Relaxed surfaces of AlV2Cr (F-43m)

Miller indices refer to the conventional cell with roughly a = 6.0 Å. A slab's termination, or an adsorbate's site, needn't be the most stable one. Unless it was free, the lattice is the bulk crystal's, which may come from another functional.

A (110) slab (5 Al, 5 Cr and 10 V atoms, net moment 2 μB), relaxed in r2SCAN:
20
Lattice="4.311 0 0 0 6.0967 0 0 0 23.182" pbc="T T F"
Al 0 6.077 7.139
Cr 2.155 1.542 7.396
V 0 3.141 7.405
V 2.155 4.559 7.37
V 0 1.477 9.39
Cr 0 4.568 9.441
V 2.155 6.078 9.44
Al 2.155 3.047 9.485
Al 0 0.004 11.591
Cr 2.155 1.502 11.591
V 0 3.045 11.591
V 2.155 4.584 11.591
Al 2.155 3.047 13.697
Cr 0 4.568 13.741
V 2.155 6.078 13.742
V 0 1.477 13.792
Cr 2.155 1.542 15.786
V 0 3.141 15.777
V 2.155 4.559 15.812
Al 0 6.077 16.043

A (100) slab (4 Al, 4 Cr and 8 V atoms, net moment 0.5 μB), relaxed in r2SCAN with the first 8 atoms held:
16
Lattice="4.311 0 0 0 4.311 0 0 0 25.2292" pbc="T T F"
Cr 2.155 0 10.328
V 0 2.155 10.328
Al 0 0 11.853
V 2.155 2.155 11.853
V 2.155 0 13.377
Cr 0 2.155 13.377
V 0 0 14.901
Al 2.155 2.155 14.901
V 2.155 0 7.334
Cr 0 2.155 7.331
V 0 0 8.809
Al 2.155 2.155 8.831
Cr 2.155 0 16.371
V 0 2.155 16.417
Al 0 0 17.808
V 2.155 2.155 17.78

A (210) slab (16 Al, 16 Cr and 32 V atoms, net moment 4.6 μB), relaxed in r2SCAN:
64
Lattice="6.0967 0 0 0 13.6326 0 0 0 25.4661" pbc="T T F"
Cr 4.613 2.156 7.422
V 1.494 2.257 7.409
Al 0.075 0.024 7.81
V 2.945 0.134 8.111
Al 3.006 6.829 8.11
V 0.1 6.895 8.117
Cr 1.482 4.732 8.646
V 4.601 4.717 8.588
V 1.517 11.64 8.696
Cr 4.573 11.648 8.712
Al 6.074 9.479 9.242
Al 3.045 2.75 9.431
V 6.092 2.716 9.401
V 3.026 9.474 9.359
V 4.599 0.655 9.948
Cr 1.521 0.686 10.025
V 1.517 7.521 10.003
Cr 4.593 7.472 10.044
V 3.028 5.448 10.717
Al 0.024 5.48 10.674
V 0.022 12.256 10.695
Al 3.037 12.278 10.712
V 4.604 10.222 11.326
V 1.488 3.412 11.417
Cr 4.59 3.41 11.421
Cr 1.515 10.241 11.361
V 3.041 1.346 12.045
Al 6.087 1.339 12.034
Al 3.021 8.179 12.028
V 0.014 8.184 12.079
V 4.571 6.134 12.711
Cr 4.579 12.959 12.705
Cr 1.531 6.127 12.761
V 1.523 12.951 12.755
Al 3.038 4.114 13.432
V 6.089 4.107 13.421
V 3.063 10.902 13.387
Al 6.069 10.906 13.438
Cr 1.541 2.043 14.045
V 4.536 2.041 14.049
Cr 4.564 8.845 14.105
V 1.556 8.864 14.14
V 6.077 0.005 14.749
V 3.07 6.829 14.771
Al 6.085 6.807 14.754
Al 3.072 13.606 14.792
Cr 4.57 4.767 15.442
Cr 1.545 11.613 15.422
V 1.551 4.798 15.518
V 4.565 11.565 15.464
Al 6.094 2.703 16.035
V 3.043 2.737 16.065
V 6.074 9.612 16.107
Al 3.025 9.607 16.224
Cr 4.53 0.721 16.82
Cr 1.525 7.438 16.754
V 4.565 7.446 16.77
V 1.553 0.736 16.878
V 3.148 12.19 17.349
V 5.993 5.319 17.356
Al 6.054 12.256 17.356
Al 3.123 5.429 17.656
Cr 1.564 3.297 18.044
V 4.542 3.196 18.057

A (311) slab (12 Al, 12 Cr and 24 V atoms, net moment 3.3 μB), relaxed in r2SCAN with the first 18 atoms held:
48
Lattice="4.311 0 0 0 14.298 0 0 0 25.5893" pbc="T T F"
V 0 2.6 10.956
V 2.155 9.749 10.956
Al 0 0 11.416
Al 2.155 7.149 11.416
Cr 2.155 4.549 11.876
Cr 0 11.698 11.876
V 2.155 1.95 12.335
V 0 9.099 12.335
V 0 6.499 12.795
V 2.155 13.648 12.795
Al 0 3.899 13.254
Al 2.155 11.048 13.254
Cr 0 1.3 13.714
Cr 2.155 8.449 13.714
V 2.155 5.849 14.173
V 0 12.998 14.173
V 2.155 3.25 14.633
V 0 10.399 14.633
V 2.155 2.206 7.383
Al 2.155 13.889 7.703
Al 0 6.636 7.839
Cr 0 3.943 8.287
Cr 2.155 11.293 8.309
V 0 1.345 8.61
V 2.155 8.407 8.81
V 2.155 5.792 9.022
V 0 13.011 9.065
Al 0 10.331 9.48
Al 2.155 3.272 9.659
Cr 2.155 0.705 10.086
Cr 0 7.804 10.132
V 0 5.216 10.506
V 2.155 12.375 10.509
Al 2.155 0.593 15.041
Al 0 7.777 15.07
Cr 0 5.227 15.49
Cr 2.155 12.349 15.483
V 2.155 9.733 15.943
V 0 2.675 16.006
V 0 0.055 16.503
V 2.155 7.166 16.513
Al 0 11.765 16.931
Al 2.155 4.509 16.999
Cr 2.155 1.868 17.192
Cr 0 8.983 17.347
V 0 6.245 17.594
V 2.155 13.659 17.644
V 0 1.664 18.354
